Relaxed structures from a DFT study of an adlayer of atomic C on Hf/N-terminated HfN(100)

They can include metastable forms and reference structures, such as a clean host or a free molecule. Learned potentials proposed many of the starting structures, and made any amorphous part.

A slab (CHf40N40), relaxed in rev-vdW-DF2 with the first 40 atoms held:
81
Lattice="10.1277 0 0 0 10.1277 0 0 0 22.5" pbc="T T F"
N 0.01 0 6
Hf 5.074 0 6
N 3.048 1.013 6
Hf 8.112 1.013 6
Hf 1.023 2.026 6
N 6.087 2.026 6
Hf 4.061 3.038 6
N 9.125 3.038 6
N 2.035 4.051 6
Hf 7.099 4.051 6
Hf 0.01 5.064 6
N 5.074 5.064 6
Hf 3.048 6.077 6
N 8.112 6.077 6
N 1.023 7.089 6
Hf 6.087 7.089 6
N 4.061 8.102 6
Hf 9.125 8.102 6
Hf 2.035 9.115 6
N 7.099 9.115 6
Hf 0.01 0 8.265
N 5.074 0 8.265
Hf 3.048 1.013 8.265
N 8.112 1.013 8.265
N 1.023 2.026 8.265
Hf 6.087 2.026 8.265
N 4.061 3.038 8.265
Hf 9.125 3.038 8.265
Hf 2.035 4.051 8.265
N 7.099 4.051 8.265
N 0.01 5.064 8.265
Hf 5.074 5.064 8.265
N 3.048 6.077 8.265
Hf 8.112 6.077 8.265
Hf 1.023 7.089 8.265
N 6.087 7.089 8.265
Hf 4.061 8.102 8.265
N 9.125 8.102 8.265
N 2.035 9.115 8.265
Hf 7.099 9.115 8.265
Hf 5.071 0.002 10.52
Hf 8.111 1.017 10.521
Hf 1.021 2.023 10.52
Hf 4.066 3.039 10.521
Hf 0.006 5.063 10.521
Hf 3.05 6.08 10.52
Hf 6.088 7.085 10.521
Hf 9.128 8.1 10.52
Hf 2.035 9.115 10.479
N 10.126 0.003 10.6
N 3.051 1.024 10.6
N 6.082 2.022 10.559
N 9.128 3.033 10.559
N 2.036 4.051 10.573
Hf 7.099 4.051 10.555
N 5.071 5.069 10.559
N 8.117 6.08 10.559
N 1.02 7.078 10.6
N 4.073 8.099 10.6
N 7.1 9.115 10.573
N 2.035 9.116 12.5
Hf 6.087 2.035 12.713
Hf 9.115 3.039 12.713
Hf 2.035 4.052 12.715
Hf 5.082 5.064 12.713
Hf 8.111 6.068 12.713
Hf 7.098 9.115 12.714
N 5.088 0.001 12.822
Hf 3.04 0.994 12.813
N 1.022 2.041 12.822
N 3.048 6.062 12.822
Hf 1.03 7.11 12.812
Hf 4.041 8.11 12.812
N 9.11 8.103 12.822
Hf 0.03 10.121 12.812
N 8.133 1.005 12.852
N 4.052 3.017 12.852
N 7.099 4.052 12.887
N 0.018 5.085 12.852
N 6.065 7.098 12.852
C 2.035 9.115 13.91

A slab (CHf40N40), relaxed in rev-vdW-DF2 with the first 40 atoms held:
81
Lattice="10.1277 0 0 0 10.1277 0 0 0 22.5" pbc="T T F"
N 0.01 0 6
Hf 5.074 0 6
N 3.048 1.013 6
Hf 8.112 1.013 6
Hf 1.023 2.026 6
N 6.087 2.026 6
Hf 4.061 3.038 6
N 9.125 3.038 6
N 2.035 4.051 6
Hf 7.099 4.051 6
Hf 0.01 5.064 6
N 5.074 5.064 6
Hf 3.048 6.077 6
N 8.112 6.077 6
N 1.023 7.089 6
Hf 6.087 7.089 6
N 4.061 8.102 6
Hf 9.125 8.102 6
Hf 2.035 9.115 6
N 7.099 9.115 6
Hf 0.01 0 8.265
N 5.074 0 8.265
Hf 3.048 1.013 8.265
N 8.112 1.013 8.265
N 1.023 2.026 8.265
Hf 6.087 2.026 8.265
N 4.061 3.038 8.265
Hf 9.125 3.038 8.265
Hf 2.035 4.051 8.265
N 7.099 4.051 8.265
N 0.01 5.064 8.265
Hf 5.074 5.064 8.265
N 3.048 6.077 8.265
Hf 8.112 6.077 8.265
Hf 1.023 7.089 8.265
N 6.087 7.089 8.265
Hf 4.061 8.102 8.265
N 9.125 8.102 8.265
N 2.035 9.115 8.265
Hf 7.099 9.115 8.265
Hf 5.073 0 10.48
Hf 8.109 1.015 10.52
Hf 1.022 2.03 10.521
Hf 4.059 3.035 10.52
Hf 7.104 4.051 10.521
Hf 3.044 6.076 10.521
Hf 6.089 7.092 10.52
Hf 9.126 8.098 10.521
Hf 2.038 9.113 10.52
N 0.01 0 10.573
N 3.037 1.016 10.599
N 6.089 2.037 10.599
N 9.12 3.035 10.559
N 2.039 4.046 10.559
Hf 0.01 5.064 10.556
N 5.074 5.064 10.573
N 8.109 6.082 10.559
N 1.028 7.093 10.559
N 4.058 8.09 10.599
N 7.111 9.112 10.599
N 5.074 0 12.5
Hf 0.01 0 12.714
Hf 9.125 3.048 12.713
Hf 2.026 4.051 12.713
Hf 5.074 5.064 12.714
Hf 8.122 6.077 12.713
Hf 1.023 7.08 12.713
Hf 3.066 1.006 12.813
N 8.127 1.013 12.822
Hf 6.079 2.007 12.812
N 4.061 3.053 12.822
N 6.087 7.074 12.822
Hf 4.068 8.12 12.812
N 2.021 9.114 12.822
Hf 7.081 9.122 12.812
N 1.042 2.018 12.853
N 7.091 4.032 12.853
N 0.01 5.064 12.888
N 3.057 6.096 12.853
N 9.105 8.111 12.853
C 5.073 -0.001 13.909

A slab (C4Hf40N40), relaxed in rev-vdW-DF2 with the first 40 atoms held:
84
Lattice="10.1277 0 0 0 10.1277 0 0 0 22.5" pbc="T T F"
N 0.01 0 6
Hf 5.074 0 6
N 3.048 1.013 6
Hf 8.112 1.013 6
Hf 1.023 2.026 6
N 6.087 2.026 6
Hf 4.061 3.038 6
N 9.125 3.038 6
N 2.035 4.051 6
Hf 7.099 4.051 6
Hf 0.01 5.064 6
N 5.074 5.064 6
Hf 3.048 6.077 6
N 8.112 6.077 6
N 1.023 7.089 6
Hf 6.087 7.089 6
N 4.061 8.102 6
Hf 9.125 8.102 6
Hf 2.035 9.115 6
N 7.099 9.115 6
Hf 0.01 0 8.265
N 5.074 0 8.265
Hf 3.048 1.013 8.265
N 8.112 1.013 8.265
N 1.023 2.026 8.265
Hf 6.087 2.026 8.265
N 4.061 3.038 8.265
Hf 9.125 3.038 8.265
Hf 2.035 4.051 8.265
N 7.099 4.051 8.265
N 0.01 5.064 8.265
Hf 5.074 5.064 8.265
N 3.048 6.077 8.265
Hf 8.112 6.077 8.265
Hf 1.023 7.089 8.265
N 6.087 7.089 8.265
Hf 4.061 8.102 8.265
N 9.125 8.102 8.265
N 2.035 9.115 8.265
Hf 7.099 9.115 8.265
N 5.074 5.064 10.431
Hf 5.074 0 10.518
Hf 8.091 1.016 10.514
Hf 1.026 2.047 10.514
Hf 4.077 3.059 10.499
Hf 7.08 4.068 10.501
Hf 0.01 5.064 10.518
Hf 3.069 6.062 10.501
Hf 6.071 7.069 10.502
Hf 9.122 8.081 10.514
Hf 2.057 9.112 10.514
N 0.01 0 10.648
N 3.048 1.007 10.649
N 6.091 2.017 10.63
N 9.132 3.038 10.648
N 2.027 4.046 10.63
N 8.121 6.081 10.63
N 1.017 7.09 10.648
N 4.056 8.111 10.63
N 7.1 9.122 10.647
N 4.108 3.13 12.545
N 7.01 4.098 12.545
N 3.139 6.031 12.545
N 6.042 7.002 12.544
Hf 0.011 0 12.741
N 5.075 0 12.792
N 8.103 0.983 12.832
N 0.993 2.034 12.832
N 0.009 5.064 12.792
N 9.155 8.092 12.832
N 2.045 9.144 12.833
Hf 3.089 1.068 12.858
Hf 9.07 3.078 12.857
Hf 1.077 7.048 12.857
Hf 7.059 9.061 12.855
Hf 6.063 2.105 12.967
Hf 2.116 4.074 12.967
Hf 8.032 6.053 12.967
Hf 4.085 8.022 12.967
Hf 5.071 5.058 13.674
C 4.003 2.91 13.981
C 7.225 3.991 13.98
C 2.921 6.133 13.98
C 6.144 7.214 13.978

A slab (C4Hf40N40), relaxed in rev-vdW-DF2 with the first 40 atoms held:
84
Lattice="10.1277 0 0 0 10.1277 0 0 0 22.5" pbc="T T F"
N 0.01 0 6
Hf 5.074 0 6
N 3.048 1.013 6
Hf 8.112 1.013 6
Hf 1.023 2.026 6
N 6.087 2.026 6
Hf 4.061 3.038 6
N 9.125 3.038 6
N 2.035 4.051 6
Hf 7.099 4.051 6
Hf 0.01 5.064 6
N 5.074 5.064 6
Hf 3.048 6.077 6
N 8.112 6.077 6
N 1.023 7.089 6
Hf 6.087 7.089 6
N 4.061 8.102 6
Hf 9.125 8.102 6
Hf 2.035 9.115 6
N 7.099 9.115 6
Hf 0.01 0 8.265
N 5.074 0 8.265
Hf 3.048 1.013 8.265
N 8.112 1.013 8.265
N 1.023 2.026 8.265
Hf 6.087 2.026 8.265
N 4.061 3.038 8.265
Hf 9.125 3.038 8.265
Hf 2.035 4.051 8.265
N 7.099 4.051 8.265
N 0.01 5.064 8.265
Hf 5.074 5.064 8.265
N 3.048 6.077 8.265
Hf 8.112 6.077 8.265
Hf 1.023 7.089 8.265
N 6.087 7.089 8.265
Hf 4.061 8.102 8.265
N 9.125 8.102 8.265
N 2.035 9.115 8.265
Hf 7.099 9.115 8.265
Hf 5.072 0.009 10.517
Hf 8.115 1.012 10.493
Hf 1.023 2.026 10.52
Hf 4.058 3.038 10.492
Hf 7.1 4.043 10.517
Hf 0.009 5.061 10.491
Hf 3.039 6.075 10.517
Hf 6.086 7.09 10.5
Hf 9.133 8.105 10.517
Hf 2.035 9.119 10.493
N 0.015 -0.001 10.636
N 3.049 1.017 10.636
N 6.087 2.026 10.641
N 9.124 3.034 10.636
N 2.03 4.051 10.636
N 1.023 7.09 10.641
N 5.08 5.077 10.653
N 8.098 6.082 10.653
N 4.074 8.096 10.653
N 7.093 9.101 10.653
N 8.132 1.038 12.526
N 4.041 3.013 12.525
N 0.035 5.043 12.525
N 2.01 9.136 12.526
N 1.023 2.025 12.76
N 7.1 4.066 12.771
N 3.063 6.076 12.77
N 9.111 8.102 12.771
N 5.074 10.113 12.771
Hf 5.052 5.008 12.859
Hf 8.169 6.053 12.859
N 6.086 7.089 12.886
Hf 4.005 8.124 12.858
Hf 7.121 9.172 12.859
Hf 0.007 0.003 12.962
Hf 3.048 1.01 12.962
Hf 6.087 2.026 12.962
Hf 9.127 3.042 12.961
Hf 2.037 4.048 12.961
Hf 1.023 7.09 12.962
C 8.095 0.982 13.958
C 4.079 3.067 13.958
C 10.107 5.08 13.957
C 2.067 9.098 13.958

A slab (C4Hf40N40), relaxed in rev-vdW-DF2 with the first 40 atoms held:
84
Lattice="10.1277 0 0 0 10.1277 0 0 0 22.5" pbc="T T F"
N 0.01 0 6
Hf 5.074 0 6
N 3.048 1.013 6
Hf 8.112 1.013 6
Hf 1.023 2.026 6
N 6.087 2.026 6
Hf 4.061 3.038 6
N 9.125 3.038 6
N 2.035 4.051 6
Hf 7.099 4.051 6
Hf 0.01 5.064 6
N 5.074 5.064 6
Hf 3.048 6.077 6
N 8.112 6.077 6
N 1.023 7.089 6
Hf 6.087 7.089 6
N 4.061 8.102 6
Hf 9.125 8.102 6
Hf 2.035 9.115 6
N 7.099 9.115 6
Hf 0.01 0 8.265
N 5.074 0 8.265
Hf 3.048 1.013 8.265
N 8.112 1.013 8.265
N 1.023 2.026 8.265
Hf 6.087 2.026 8.265
N 4.061 3.038 8.265
Hf 9.125 3.038 8.265
Hf 2.035 4.051 8.265
N 7.099 4.051 8.265
N 0.01 5.064 8.265
Hf 5.074 5.064 8.265
N 3.048 6.077 8.265
Hf 8.112 6.077 8.265
Hf 1.023 7.089 8.265
N 6.087 7.089 8.265
Hf 4.061 8.102 8.265
N 9.125 8.102 8.265
N 2.035 9.115 8.265
Hf 7.099 9.115 8.265
Hf 5.069 0.009 10.493
Hf 8.1 1.011 10.513
Hf 1.035 2.028 10.513
Hf 4.066 3.03 10.493
Hf 7.099 4.051 10.512
Hf 0.006 5.073 10.493
Hf 3.036 6.075 10.513
Hf 6.099 7.091 10.513
Hf 9.129 8.093 10.493
Hf 2.035 9.115 10.513
N 0.021 0.015 10.642
N 3.028 1.011 10.638
N 6.107 2.027 10.638
N 9.114 3.023 10.642
N 2.036 4.051 10.642
N 5.085 5.079 10.643
N 8.091 6.075 10.638
N 1.043 7.091 10.638
N 4.05 8.087 10.643
N 7.099 9.115 10.641
N 4.038 3.053 12.514
N 0.033 5.049 12.515
N 9.102 8.117 12.515
N 5.097 10.114 12.515
N 8.12 1.053 12.806
N 1.015 1.985 12.806
Hf 9.137 3.088 12.849
N 7.099 4.051 12.8
Hf 5.063 5.014 12.849
N 3.056 6.117 12.806
N 6.079 7.049 12.806
Hf 4.072 8.151 12.848
N 2.035 9.115 12.799
Hf 10.126 10.078 12.849
Hf 3.125 1.042 12.97
Hf 6.011 1.996 12.97
Hf 2.036 4.052 12.969
Hf 8.189 6.106 12.97
Hf 0.946 7.061 12.97
Hf 7.099 9.115 12.969
C 4.056 3.138 13.945
C 0.015 4.964 13.945
C 9.12 8.201 13.945
C 5.079 10.027 13.945

A slab (C4Hf40N40), relaxed in rev-vdW-DF2 with the first 40 atoms held:
84
Lattice="10.1277 0 0 0 10.1277 0 0 0 22.5" pbc="T T F"
N 0.01 0 6
Hf 5.074 0 6
N 3.048 1.013 6
Hf 8.112 1.013 6
Hf 1.023 2.026 6
N 6.087 2.026 6
Hf 4.061 3.038 6
N 9.125 3.038 6
N 2.035 4.051 6
Hf 7.099 4.051 6
Hf 0.01 5.064 6
N 5.074 5.064 6
Hf 3.048 6.077 6
N 8.112 6.077 6
N 1.023 7.089 6
Hf 6.087 7.089 6
N 4.061 8.102 6
Hf 9.125 8.102 6
Hf 2.035 9.115 6
N 7.099 9.115 6
Hf 0.01 0 8.265
N 5.074 0 8.265
Hf 3.048 1.013 8.265
N 8.112 1.013 8.265
N 1.023 2.026 8.265
Hf 6.087 2.026 8.265
N 4.061 3.038 8.265
Hf 9.125 3.038 8.265
Hf 2.035 4.051 8.265
N 7.099 4.051 8.265
N 0.01 5.064 8.265
Hf 5.074 5.064 8.265
N 3.048 6.077 8.265
Hf 8.112 6.077 8.265
Hf 1.023 7.089 8.265
N 6.087 7.089 8.265
Hf 4.061 8.102 8.265
N 9.125 8.102 8.265
N 2.035 9.115 8.265
Hf 7.099 9.115 8.265
Hf 5.079 0.008 10.517
Hf 8.112 1.002 10.486
Hf 1.022 2.007 10.516
Hf 4.059 3.036 10.499
Hf 7.098 4.045 10.513
Hf 0.014 5.071 10.509
Hf 3.038 6.081 10.516
Hf 6.087 7.098 10.507
Hf 9.133 8.115 10.487
Hf 2.028 9.112 10.493
N 0.018 0.009 10.602
N 3.043 1.013 10.635
N 6.082 2.023 10.641
N 9.133 3.047 10.64
N 2.017 4.059 10.647
N 8.104 6.063 10.639
N 1.028 7.073 10.638
N 4.078 8.097 10.643
N 7.081 9.112 10.633
N 5.082 5.078 10.65
N 8.115 0.994 12.523
N 4.067 2.994 12.523
N 9.131 8.122 12.511
N 2.013 9.146 12.526
N 1.015 2.03 12.78
Hf 2.075 4.043 12.845
N 7.116 4.09 12.793
N 0.027 5.029 12.838
Hf 5.061 5.011 12.848
N 3.036 6.088 12.795
Hf 8.137 6.132 12.845
N 6.052 7.088 12.836
N 5.091 10.115 12.776
Hf 9.096 2.981 12.851
Hf 4.016 8.128 12.851
Hf 3.033 1.003 12.964
Hf 6.097 2.01 12.957
Hf 0.994 7.178 12.985
Hf 7.177 9.141 12.98
Hf 10.108 10.089 13.107
C 4.044 3.087 13.945
C 9.056 7.977 13.943
C 8.087 1.134 13.96
C 2.157 9.126 13.959

A slab (C6Hf40N40), relaxed in rev-vdW-DF2 with the first 40 atoms held:
86
Lattice="10.1277 0 0 0 10.1277 0 0 0 22.5" pbc="T T F"
N 0.01 0 6
Hf 5.074 0 6
N 3.048 1.013 6
Hf 8.112 1.013 6
Hf 1.023 2.026 6
N 6.087 2.026 6
Hf 4.061 3.038 6
N 9.125 3.038 6
N 2.035 4.051 6
Hf 7.099 4.051 6
Hf 0.01 5.064 6
N 5.074 5.064 6
Hf 3.048 6.077 6
N 8.112 6.077 6
N 1.023 7.089 6
Hf 6.087 7.089 6
N 4.061 8.102 6
Hf 9.125 8.102 6
Hf 2.035 9.115 6
N 7.099 9.115 6
Hf 0.01 0 8.265
N 5.074 0 8.265
Hf 3.048 1.013 8.265
N 8.112 1.013 8.265
N 1.023 2.026 8.265
Hf 6.087 2.026 8.265
N 4.061 3.038 8.265
Hf 9.125 3.038 8.265
Hf 2.035 4.051 8.265
N 7.099 4.051 8.265
N 0.01 5.064 8.265
Hf 5.074 5.064 8.265
N 3.048 6.077 8.265
Hf 8.112 6.077 8.265
Hf 1.023 7.089 8.265
N 6.087 7.089 8.265
Hf 4.061 8.102 8.265
N 9.125 8.102 8.265
N 2.035 9.115 8.265
Hf 7.099 9.115 8.265
N 5.073 5.062 10.386
Hf 8.11 1.016 10.53
Hf 4.106 3.104 10.531
Hf 7.115 4.044 10.515
Hf 3.032 6.084 10.515
Hf 6.041 7.022 10.537
Hf 2.038 9.112 10.532
N 0.01 0.001 10.648
Hf 5.074 0.001 10.572
Hf 1.043 2.029 10.554
N 6.069 2.027 10.617
N 9.173 3.034 10.615
N 2.038 4.041 10.633
Hf 0.01 5.064 10.556
N 8.108 6.088 10.634
N 0.975 7.094 10.614
N 4.08 8.101 10.619
Hf 9.106 8.099 10.555
N 3.076 1.037 10.689
N 7.073 9.092 10.689
N 7.233 3.979 12.526
N 2.912 6.146 12.526
N 8.124 1.095 12.561
N 4.407 3.677 12.604
N 5.727 6.425 12.605
N 2.025 9.034 12.562
N 5.074 0.004 12.762
N 1.036 2.041 12.786
N 0.011 5.064 12.81
N 9.115 8.091 12.786
Hf 2.208 4.058 12.943
Hf 7.934 6.068 12.941
Hf 0.011 0.002 12.97
Hf 3.021 0.932 13.038
Hf 6.045 2.134 13.05
Hf 9.146 3.046 12.997
Hf 1 7.082 12.997
Hf 4.105 7.99 13.045
Hf 7.131 9.202 13.031
C 3.975 2.839 13.807
C 6.175 7.294 13.773
C 8.148 0.886 13.979
C 7.201 4.071 13.955
C 2.946 6.057 13.954
C 2.003 9.247 13.978
Hf 5.067 5.05 14.07

A slab (C6Hf40N40), relaxed in rev-vdW-DF2 with the first 40 atoms held:
86
Lattice="10.1277 0 0 0 10.1277 0 0 0 22.5" pbc="T T F"
N 0.01 0 6
Hf 5.074 0 6
N 3.048 1.013 6
Hf 8.112 1.013 6
Hf 1.023 2.026 6
N 6.087 2.026 6
Hf 4.061 3.038 6
N 9.125 3.038 6
N 2.035 4.051 6
Hf 7.099 4.051 6
Hf 0.01 5.064 6
N 5.074 5.064 6
Hf 3.048 6.077 6
N 8.112 6.077 6
N 1.023 7.089 6
Hf 6.087 7.089 6
N 4.061 8.102 6
Hf 9.125 8.102 6
Hf 2.035 9.115 6
N 7.099 9.115 6
Hf 0.01 0 8.265
N 5.074 0 8.265
Hf 3.048 1.013 8.265
N 8.112 1.013 8.265
N 1.023 2.026 8.265
Hf 6.087 2.026 8.265
N 4.061 3.038 8.265
Hf 9.125 3.038 8.265
Hf 2.035 4.051 8.265
N 7.099 4.051 8.265
N 0.01 5.064 8.265
Hf 5.074 5.064 8.265
N 3.048 6.077 8.265
Hf 8.112 6.077 8.265
Hf 1.023 7.089 8.265
N 6.087 7.089 8.265
Hf 4.061 8.102 8.265
N 9.125 8.102 8.265
N 2.035 9.115 8.265
Hf 7.099 9.115 8.265
Hf 8.106 1.024 10.519
Hf 4.073 3.044 10.519
Hf 7.099 4.051 10.492
Hf 10.126 5.058 10.52
Hf 6.092 7.078 10.52
Hf 2.036 9.115 10.531
N 0.002 0.008 10.645
Hf 5.071 0.001 10.554
N 3.056 1.021 10.646
Hf 1.022 2.022 10.554
N 6.081 2.013 10.606
N 9.137 3.032 10.606
N 2.036 4.051 10.646
N 5.061 5.07 10.606
Hf 3.05 6.08 10.554
N 8.118 6.089 10.605
N 1.015 7.081 10.644
N 4.069 8.095 10.644
Hf 9.128 8.101 10.554
N 7.099 9.115 10.646
N 7.099 4.052 12.502
N 8.097 1.083 12.573
N 4.131 3.054 12.573
N 10.068 5.049 12.573
N 6.101 7.019 12.573
N 2.036 9.116 12.55
N 5.06 0.008 12.753
N 1.015 2.012 12.754
N 3.056 6.091 12.752
N 9.139 8.094 12.753
Hf 10.113 0.013 13.007
Hf 3.061 1.037 13.007
Hf 2.035 4.052 13.032
Hf 1.011 7.066 13.007
Hf 4.084 8.09 13.007
Hf 7.098 9.115 13.032
Hf 6.114 2.067 13.096
Hf 9.085 3.067 13.096
Hf 5.114 5.038 13.095
Hf 8.086 6.038 13.094
C 8.174 0.799 14.002
C 3.847 2.977 14.002
C 7.1 4.052 13.951
C 0.224 5.127 14.002
C 6.024 7.303 14.002
C 2.035 9.116 13.98

A slab (C6Hf40N40), relaxed in rev-vdW-DF2 with the first 40 atoms held:
86
Lattice="10.1277 0 0 0 10.1277 0 0 0 22.5" pbc="T T F"
N 0.01 0 6
Hf 5.074 0 6
N 3.048 1.013 6
Hf 8.112 1.013 6
Hf 1.023 2.026 6
N 6.087 2.026 6
Hf 4.061 3.038 6
N 9.125 3.038 6
N 2.035 4.051 6
Hf 7.099 4.051 6
Hf 0.01 5.064 6
N 5.074 5.064 6
Hf 3.048 6.077 6
N 8.112 6.077 6
N 1.023 7.089 6
Hf 6.087 7.089 6
N 4.061 8.102 6
Hf 9.125 8.102 6
Hf 2.035 9.115 6
N 7.099 9.115 6
Hf 0.01 0 8.265
N 5.074 0 8.265
Hf 3.048 1.013 8.265
N 8.112 1.013 8.265
N 1.023 2.026 8.265
Hf 6.087 2.026 8.265
N 4.061 3.038 8.265
Hf 9.125 3.038 8.265
Hf 2.035 4.051 8.265
N 7.099 4.051 8.265
N 0.01 5.064 8.265
Hf 5.074 5.064 8.265
N 3.048 6.077 8.265
Hf 8.112 6.077 8.265
Hf 1.023 7.089 8.265
N 6.087 7.089 8.265
Hf 4.061 8.102 8.265
N 9.125 8.102 8.265
N 2.035 9.115 8.265
Hf 7.099 9.115 8.265
N 8.078 6.094 10.387
Hf 8.131 1.023 10.514
Hf 4.079 3.034 10.503
Hf 7.087 4.047 10.514
Hf 3.059 6.067 10.544
Hf 6.134 7.059 10.523
Hf 9.108 8.114 10.544
Hf 2.031 9.105 10.532
Hf 5.101 10.127 10.523
N 0.041 0.009 10.63
N 3.055 0.993 10.635
Hf 1.017 2.025 10.551
N 6.085 1.996 10.578
N 9.142 3.065 10.636
N 2.034 4.055 10.643
N 5.073 5.07 10.608
Hf 10.073 5.092 10.646
N 7.094 9.115 10.613
N 1.024 7.078 10.661
N 4.078 8.091 10.654
N 8.116 1.056 12.541
N 4.149 3.045 12.543
N 7.012 3.906 12.55
N 9.296 5.497 12.6
N 6.266 6.972 12.628
N 9.098 8.227 12.604
Hf 3.096 1.025 12.846
N 1.055 1.969 12.754
N 3.099 6.087 12.763
N 5.073 10.122 12.755
Hf 2.149 3.998 12.925
Hf 0.92 7.061 12.895
Hf 4.112 8.073 12.858
N 2.072 9.109 12.851
Hf 10.089 0.036 13.005
Hf 9.046 3.136 12.991
Hf 7.082 9.128 13.047
Hf 6.072 2.003 13.13
Hf 5.149 5.048 13.076
C 0.28 4.924 13.275
C 8.145 0.992 13.967
C 3.957 2.921 13.971
C 7.096 4.132 13.963
Hf 7.9 6.317 14.014
C 5.865 7.276 14.041
C 9.308 8.12 14.032

A slab (C6Hf40N40), relaxed in rev-vdW-DF2 with the first 40 atoms held:
86
Lattice="10.1277 0 0 0 10.1277 0 0 0 22.5" pbc="T T F"
N 0.01 0 6
Hf 5.074 0 6
N 3.048 1.013 6
Hf 8.112 1.013 6
Hf 1.023 2.026 6
N 6.087 2.026 6
Hf 4.061 3.038 6
N 9.125 3.038 6
N 2.035 4.051 6
Hf 7.099 4.051 6
Hf 0.01 5.064 6
N 5.074 5.064 6
Hf 3.048 6.077 6
N 8.112 6.077 6
N 1.023 7.089 6
Hf 6.087 7.089 6
N 4.061 8.102 6
Hf 9.125 8.102 6
Hf 2.035 9.115 6
N 7.099 9.115 6
Hf 0.01 0 8.265
N 5.074 0 8.265
Hf 3.048 1.013 8.265
N 8.112 1.013 8.265
N 1.023 2.026 8.265
Hf 6.087 2.026 8.265
N 4.061 3.038 8.265
Hf 9.125 3.038 8.265
Hf 2.035 4.051 8.265
N 7.099 4.051 8.265
N 0.01 5.064 8.265
Hf 5.074 5.064 8.265
N 3.048 6.077 8.265
Hf 8.112 6.077 8.265
Hf 1.023 7.089 8.265
N 6.087 7.089 8.265
Hf 4.061 8.102 8.265
N 9.125 8.102 8.265
N 2.035 9.115 8.265
Hf 7.099 9.115 8.265
N 5.074 5.064 10.429
Hf 5.074 0 10.548
Hf 1.038 2.027 10.531
Hf 4.069 3.058 10.514
Hf 7.081 4.061 10.522
Hf 3.067 6.068 10.523
Hf 6.079 7.072 10.514
Hf 9.11 8.1 10.53
N 3.061 0.997 10.642
Hf 8.114 1.017 10.56
N 6.094 2.016 10.643
N 2.034 4.063 10.609
Hf 0.01 5.064 10.563
N 8.113 6.064 10.609
N 4.054 8.112 10.642
Hf 2.034 9.111 10.561
N 7.088 9.132 10.641
N 0.01 0 10.655
N 9.127 3.043 10.653
N 1.02 7.085 10.653
N 4.097 3.118 12.545
N 6.052 7.015 12.543
N 1.082 2.064 12.578
N 7.015 4.119 12.574
N 3.129 6.012 12.573
N 9.064 8.061 12.579
N 8.08 1.005 12.769
N 0.01 5.064 12.762
N 2.069 9.121 12.77
N 5.074 10.127 12.817
Hf 0.011 0 13.031
Hf 3.064 1.075 12.973
Hf 6.066 2.128 12.99
Hf 9.111 3.054 13.034
Hf 1.035 7.073 13.034
Hf 4.082 7.997 12.991
Hf 7.085 9.054 12.972
Hf 2.104 4.067 13.088
Hf 8.043 6.059 13.087
Hf 5.075 5.056 13.715
C 0.793 1.946 13.988
C 4.028 2.923 13.991
C 7.223 3.966 14.028
C 2.924 6.157 14.027
C 6.122 7.2 13.988
C 9.356 8.184 13.988

A slab (C8Hf40N40), relaxed in rev-vdW-DF2 with the first 40 atoms held:
88
Lattice="10.1277 0 0 0 10.1277 0 0 0 22.5" pbc="T T F"
N 0.01 0 6
Hf 5.074 0 6
N 3.048 1.013 6
Hf 8.112 1.013 6
Hf 1.023 2.026 6
N 6.087 2.026 6
Hf 4.061 3.038 6
N 9.125 3.038 6
N 2.035 4.051 6
Hf 7.099 4.051 6
Hf 0.01 5.064 6
N 5.074 5.064 6
Hf 3.048 6.077 6
N 8.112 6.077 6
N 1.023 7.089 6
Hf 6.087 7.089 6
N 4.061 8.102 6
Hf 9.125 8.102 6
Hf 2.035 9.115 6
N 7.099 9.115 6
Hf 0.01 0 8.265
N 5.074 0 8.265
Hf 3.048 1.013 8.265
N 8.112 1.013 8.265
N 1.023 2.026 8.265
Hf 6.087 2.026 8.265
N 4.061 3.038 8.265
Hf 9.125 3.038 8.265
Hf 2.035 4.051 8.265
N 7.099 4.051 8.265
N 0.01 5.064 8.265
Hf 5.074 5.064 8.265
N 3.048 6.077 8.265
Hf 8.112 6.077 8.265
Hf 1.023 7.089 8.265
N 6.087 7.089 8.265
Hf 4.061 8.102 8.265
N 9.125 8.102 8.265
N 2.035 9.115 8.265
Hf 7.099 9.115 8.265
N 0.013 0.005 10.418
N 8.075 6.1 10.372
Hf 8.128 1.017 10.547
Hf 1.021 2.024 10.547
Hf 4.073 3.024 10.525
Hf 7.084 4.039 10.544
N 3.065 1.003 10.61
N 6.073 1.984 10.598
N 9.13 3.061 10.636
N 2.033 4.077 10.617
N 5.075 5.074 10.626
Hf 3.067 6.087 10.595
Hf 6.15 7.061 10.551
Hf 9.132 8.14 10.567
Hf 2.022 9.136 10.555
N 7.105 9.107 10.636
Hf 5.081 10.099 10.594
Hf 10.061 5.106 10.713
N 1.022 7.082 10.661
N 4.085 8.084 10.685
N 8.098 1.061 12.586
N 1.013 1.995 12.566
N 4.048 2.988 12.591
N 7.053 3.882 12.6
N 9.278 5.714 12.593
N 1.952 9.215 12.621
N 6.52 6.902 12.662
N 9.323 8.579 12.674
N 3.128 6.083 12.756
N 5.065 10.086 12.768
Hf 3.017 0.994 13.024
Hf 2.084 4.043 12.956
Hf 0.92 7.148 12.984
Hf 6.049 1.94 13.072
Hf 9.13 2.951 13.113
C 0.229 4.988 13.11
Hf 5.161 5.056 13.078
Hf 4.039 8.086 13.104
Hf 7.184 9.095 13.09
Hf 0.097 10.067 13.932
C 8.062 0.918 14.003
C 1.176 2.029 13.98
C 4.309 3.112 13.995
C 7.231 4.051 13.974
C 5.871 7.196 14.02
C 2.178 8.951 14.048
Hf 7.895 6.235 14.14
C 9.13 8.107 14.086
